Relaxed crystal structures

Li4CuNb5O10 (P-6m2), relaxed in r2SCAN+U:
{"group": "P-6m2", "cell": {"a": 2.909, "c": 27.152}, "sites": [["Cu", "1c", "1/3", "2/3", 0], ["O", "2h", "1/3", "2/3", 0.0686], ["Nb", "2i", "2/3", "1/3", 0.1159], ["O", "2h", "1/3", "2/3", 0.1646], ["Li", "2g", 0, 0, 0.2119], ["O", "2i", "2/3", "1/3", 0.2592], ["Nb", "2h", "1/3", "2/3", 0.3079], ["O", "2i", "2/3", "1/3", 0.3566], ["Li", "2g", 0, 0, 0.404], ["O", "2h", "1/3", "2/3", 0.4513], ["Nb", "1f", "2/3", "1/3", 0.5]]}

CuPd3O4 (Cmmm), relaxed in r2SCAN+U:
{"group": "Cmmm", "cell": {"a": 6.02, "b": 6.046, "c": 5.305}, "sites": [["Cu", "2a", 0, 0, 0], ["Pd", "2b", 0.5, 0, 0], ["Pd", "4f", 0.25, 0.25, 0.5], ["O", "8o", 0.2434, 0, 0.2454]]}

CuPt3O4 (Cmmm), relaxed in r2SCAN+U:
{"group": "Cmmm", "cell": {"a": 6.022, "b": 6.177, "c": 5.326}, "sites": [["Cu", "2a", 0, 0, 0], ["Pt", "2b", 0.5, 0, 0], ["Pt", "4f", 0.25, 0.25, 0.5], ["O", "8o", 0.2483, 0, 0.251]]}

AgCuO3 (Cc), relaxed in HSE06:
{"group": "Cc", "cell": {"a": 3.75, "b": 12.189, "c": 5.241, "beta": 108.13}, "sites": [["Cu", "4a", 0.8675, 0.9236, 0.735], ["Ag", "4a", 0.1569, 0.8314, 0.2686], ["O", "4a", 0.0881, 0.0359, 0.9697], ["O", "4a", 0.1693, 0.6989, 0.0411], ["O", "4a", 0.6973, 0.8734, -0.0065]]}

Ag3CuO6 (P1), relaxed in r2SCAN+U:
{"group": "P1", "cell": {"a": 3.667, "b": 6.52, "c": 5.402, "alpha": 95.6, "beta": 108.46, "gamma": 75.57}, "sites": [["Cu", "1a", 0.9455, 0.844, 0.735], ["Ag", "1a", 0.7783, 0.1533, 0.2306], ["Ag", "1a", 0.3111, 0.6648, 0.2665], ["Ag", "1a", 0.9633, 0.3454, 0.7618], ["O", "1a", 0.064, 0.0744, 0.9516], ["O", "1a", 0.1392, 0.9186, 0.4811], ["O", "1a", 0.4528, 0.4163, 0.029], ["O", "1a", 0.8573, 0.602, 0.5415], ["O", "1a", 0.8073, 0.7539, 0.9906], ["O", "1a", 0.5197, 0.2585, 0.4979]]}

Ag2CuO4 (P21/c), relaxed in r2SCAN+U:
{"group": "P2_1/c", "cell": {"a": 3.495, "b": 9.026, "c": 5.424, "beta": 103.4}, "sites": [["Cu", "2a", 0, 0, 0], ["Ag", "4e", 0.7059, 0.1401, 0.4482], ["O", "4e", 0.4734, 0.955, 0.2581], ["O", "4e", 0.9593, 0.1898, 0.1602]]}

Ag2O3 (Fdd2), relaxed in r2SCAN+U:
{"group": "Fdd2", "cell": {"a": 12.902, "b": 10.495, "c": 3.695}, "sites": [["Ag", "16b", 0.0465, 0.1325, 0], ["O", "16b", 0.1677, 0.0173, 0.1302], ["O", "8a", 0, 0, 0.6636]]}

Ag5CuO8 (P-1), relaxed in r2SCAN+U:
{"group": "P-1", "cell": {"a": 3.582, "b": 9.092, "c": 5.555, "alpha": 90.51, "beta": 104.25, "gamma": 90.1}, "sites": [["Cu", "1a", 0, 0, 0], ["Ag", "1g", 0, 0.5, 0.5], ["Ag", "2i", 0.709, 0.1355, 0.4477], ["Ag", "2i", 0.7072, 0.353, 0.9498], ["O", "2i", 0.4613, 0.9533, 0.2602], ["O", "2i", 0.9502, 0.1837, 0.1659], ["O", "2i", 0.4821, 0.5439, 0.7724], ["O", "2i", 0.9631, 0.3035, 0.6649]]}

Ag2CuO4 (P21/c), relaxed in r2SCANh:
{"group": "P2_1/c", "cell": {"a": 3.51, "b": 8.97, "c": 5.496, "beta": 106.72}, "sites": [["Cu", "2a", 0, 0, 0], ["Ag", "4e", 0.7229, 0.1413, 0.4414], ["O", "4e", 0.4478, 0.9518, 0.2603], ["O", "4e", 0.9765, 0.1805, 0.1534]]}

Ag2CuO4 (P-1), relaxed in r2SCAN+U:
{"group": "P-1", "cell": {"a": 4.519, "b": 4.106, "c": 5.203, "alpha": 89.81, "beta": 95.99, "gamma": 92.19}, "sites": [["Cu", "1a", 0, 0, 0], ["Ag", "1f", 0.5, 0, 0.5], ["Ag", "1g", 0, 0.5, 0.5], ["O", "2i", 0.7738, 0.1875, 0.2513], ["O", "2i", 0.2302, 0.7325, 0.2413]]}

Ag2CuO4 (P21), relaxed in r2SCAN+U:
{"group": "P2_1", "cell": {"a": 3.632, "b": 8.819, "c": 5.5, "beta": 105.94}, "sites": [["Ag", "2a", 0.0074, 0, 0.7513], ["Cu", "2a", 0.6999, 0.1428, 0.1999], ["Ag", "2a", 0.3008, 0.861, 0.2953], ["O", "2a", 0.4915, 0.9556, 0.0217], ["O", "2a", 0.5332, 0.0505, 0.4755], ["O", "2a", 0.9461, 0.1908, 0.938], ["O", "2a", 0.0725, 0.8042, 0.5786]]}

Ag2CuO4 (Pc), relaxed in r2SCAN+U:
{"group": "Pc", "cell": {"a": 3.63, "b": 8.833, "c": 5.504, "beta": 105.95}, "sites": [["Ag", "2a", 0, 0.7556, 0], ["Cu", "2a", 0.7008, 0.8984, 0.4477], ["Ag", "2a", 0.2998, 0.6155, 0.543], ["O", "2a", 0.4865, 0.7107, 0.2703], ["O", "2a", 0.527, 0.8053, 0.7215], ["O", "2a", 0.9288, 0.9452, 0.1784], ["O", "2a", 0.0532, 0.5586, 0.8188]]}
